Relaxed structures: F-43m GaN(110) on Amm2 KNbO3(010)

3 cells of GaN(110) on 2 of KNbO3(010), with [1-1-2] along [001]; the film is strained by +3.5% and +1.8% in the plane and −1.2% along its normal. The learned potential PET-MAD placed the film on the substrate, for up to three pairs of terminations. DFT then relaxed up to 6 Å on each side of the interface, with the rest of the substrate held and the rest of the film rigid, and the same atoms of each slab alone.

The interface (36 Ga, 14 K, 36 N, 14 Nb and 42 O atoms), relaxed in r2SCAN+rVV10:
142
Lattice="0 5.7014 0 -7.9309 0 0 0 0 51.84" pbc="T T F"
O -5.947 1.568 6.8
O -1.982 1.568 6.8
K -7.929 0.03 7.765
K -3.964 0.03 7.765
O -3.966 3.104 8.056
O 0 3.104 8.056
Nb -5.949 2.7 8.154
Nb -1.983 2.7 8.154
O -5.948 4.515 9.385
O -1.983 4.515 9.385
O -5.949 1.567 9.588
O -1.984 1.567 9.588
O -3.967 0.091 10.925
O -0.002 0.091 10.925
Nb -5.934 5.601 10.902
Nb -1.968 5.601 10.902
K -7.928 2.858 10.95
K -3.962 2.858 10.95
O -5.948 1.504 12.343
O -1.983 1.504 12.343
O -5.948 4.355 12.318
O -1.983 4.355 12.318
Nb -5.948 2.756 13.751
Nb -1.983 2.756 13.751
O -3.965 2.938 13.751
O 0 2.938 13.751
K -3.965 5.684 13.751
K 0 5.684 13.751
O -5.948 1.504 15.159
O -1.983 1.504 15.159
O -5.948 4.355 15.184
O -1.983 4.355 15.184
O -3.965 0.087 16.593
O 0 0.087 16.593
K -3.965 2.833 16.593
K 0 2.833 16.593
Nb -5.948 5.606 16.593
Nb -1.983 5.606 16.593
O -5.948 1.504 18.026
O -1.983 1.504 18.026
O -5.948 4.355 18.001
O -1.983 4.355 18.001
Nb -5.948 2.756 19.434
Nb -1.983 2.756 19.434
O -3.965 2.938 19.434
O 0 2.938 19.434
K -3.965 5.684 19.434
K 0 5.684 19.434
O -1.985 1.499 20.807
O -5.936 1.494 20.861
O -5.934 4.327 20.888
O -1.99 4.354 20.913
O -7.895 0.083 22.242
K -0.059 2.865 22.241
Nb -5.991 5.624 22.233
O -3.985 0.091 22.321
K -3.936 2.846 22.259
Nb -2.032 5.617 22.35
O -1.912 1.612 23.578
O -6.017 1.455 23.751
O -5.979 4.402 23.756
O -1.913 4.459 23.769
O -3.88 3.066 24.915
Nb -6.058 2.813 24.974
K -7.911 0.024 25.149
Nb -2.093 2.616 25.18
O -0.021 3.017 25.274
K -4.231 5.666 25.354
O -2.119 0.962 26.037
O -5.523 2.115 26.553
N -2.508 3.008 27.632
N -5.186 4.791 27.77
N -7.816 0.957 27.865
Ga -1.748 1.218 27.905
Ga -4.446 3.031 27.884
Ga -6.995 5.023 28.128
Ga -1.858 3.954 29.227
Ga -4.486 0.123 29.288
N -2.536 0.112 29.297
Ga -7.106 1.999 29.31
N -5.137 1.981 29.37
N -7.825 3.84 29.362
N -2.509 2.967 30.849
N -7.8 1.04 30.921
Ga -1.845 1.08 30.892
Ga -4.486 2.972 30.915
N -5.165 4.848 30.894
Ga -7.143 4.866 30.952
Ga -1.859 3.922 32.442
Ga -4.497 0.124 32.456
N -2.52 0.105 32.454
Ga -7.136 2.017 32.468
N -5.159 2.002 32.475
N -7.813 3.889 32.481
N -7.806 1.057 34.03
Ga -1.852 1.076 34.03
Ga -4.496 2.976 34.03
N -2.518 2.957 34.03
Ga -7.139 4.877 34.03
N -5.162 4.858 34.03
Ga -4.496 0.126 35.6
N -2.518 0.107 35.6
Ga -7.139 2.026 35.6
N -5.162 2.007 35.6
N -7.806 3.908 35.6
Ga -1.852 3.927 35.6
N -7.806 1.057 37.17
Ga -1.852 1.076 37.17
Ga -4.496 2.976 37.17
N -2.518 2.957 37.17
Ga -7.139 4.877 37.17
N -5.162 4.858 37.17
Ga -4.496 0.126 38.74
N -2.518 0.107 38.74
Ga -7.139 2.026 38.74
N -5.162 2.007 38.74
N -7.806 3.908 38.74
Ga -1.852 3.927 38.74
N -7.806 1.057 40.31
Ga -1.852 1.076 40.311
Ga -4.496 2.976 40.311
N -2.518 2.957 40.31
Ga -7.139 4.877 40.311
N -5.162 4.858 40.31
Ga -4.489 0.134 41.852
N -2.511 0.114 41.878
Ga -7.133 2.034 41.852
N -5.155 2.014 41.878
N -7.799 3.915 41.878
Ga -1.845 3.934 41.852
N -7.81 1.045 43.456
Ga -1.838 1.091 43.493
N -2.523 2.946 43.456
Ga -4.482 2.992 43.493
N -5.166 4.846 43.456
Ga -7.126 4.892 43.493
Ga -4.365 0.315 44.771
Ga -7.008 2.216 44.771
Ga -1.721 4.116 44.771
N -2.539 0.069 44.984
N -5.183 1.969 44.984
N -7.826 3.869 44.984

The strained slab of F-43m GaN(110) alone (36 Ga and 36 N atoms), relaxed in r2SCAN+rVV10:
72
Lattice="0 5.7014 0 -7.9309 0 0 0 0 30.24" pbc="T T F"
N -7.821 1.048 6.521
N -2.533 2.949 6.521
N -5.177 4.849 6.521
Ga -1.717 1.293 6.731
Ga -4.361 3.194 6.731
Ga -7.004 5.094 6.731
Ga -4.479 0.166 8.015
Ga -7.122 2.067 8.015
Ga -1.835 3.967 8.015
N -2.52 0.118 8.05
N -5.164 2.019 8.05
N -7.807 3.919 8.05
N -7.796 1.088 9.632
N -2.509 2.988 9.632
N -5.152 4.889 9.632
Ga -1.842 1.109 9.651
Ga -4.486 3.009 9.651
Ga -7.129 4.91 9.651
N -2.514 0.131 11.199
Ga -4.491 0.152 11.193
N -5.158 2.031 11.199
Ga -7.135 2.053 11.193
N -7.801 3.931 11.199
Ga -1.848 3.953 11.193
N -7.8 1.085 12.762
Ga -1.846 1.104 12.763
Ga -4.49 3.004 12.763
N -2.512 2.985 12.762
Ga -7.133 4.905 12.763
N -5.156 4.886 12.762
N -2.512 0.135 14.333
Ga -4.49 0.154 14.333
N -5.156 2.035 14.333
Ga -7.133 2.054 14.333
N -7.8 3.936 14.333
Ga -1.846 3.955 14.333
N -7.8 1.085 15.903
Ga -1.846 1.104 15.903
Ga -4.49 3.004 15.903
N -2.512 2.985 15.903
Ga -7.133 4.905 15.903
N -5.156 4.886 15.903
N -2.512 0.135 17.473
Ga -4.49 0.154 17.473
N -5.156 2.035 17.473
Ga -7.133 2.054 17.473
N -7.8 3.936 17.473
Ga -1.846 3.955 17.473
N -7.8 1.085 19.043
Ga -1.846 1.104 19.043
Ga -4.49 3.004 19.043
N -2.512 2.985 19.043
Ga -7.133 4.905 19.043
N -5.156 4.886 19.043
N -2.505 0.142 20.611
Ga -4.483 0.162 20.585
N -5.149 2.042 20.611
Ga -7.127 2.062 20.585
N -7.792 3.943 20.611
Ga -1.839 3.962 20.585
N -7.804 1.073 22.189
Ga -1.832 1.119 22.226
Ga -4.476 3.02 22.226
N -2.517 2.974 22.189
Ga -7.119 4.92 22.226
N -5.16 4.874 22.189
Ga -4.358 0.343 23.504
Ga -7.002 2.244 23.504
Ga -1.715 4.144 23.504
N -2.533 0.096 23.717
N -5.176 1.997 23.717
N -7.82 3.897 23.717
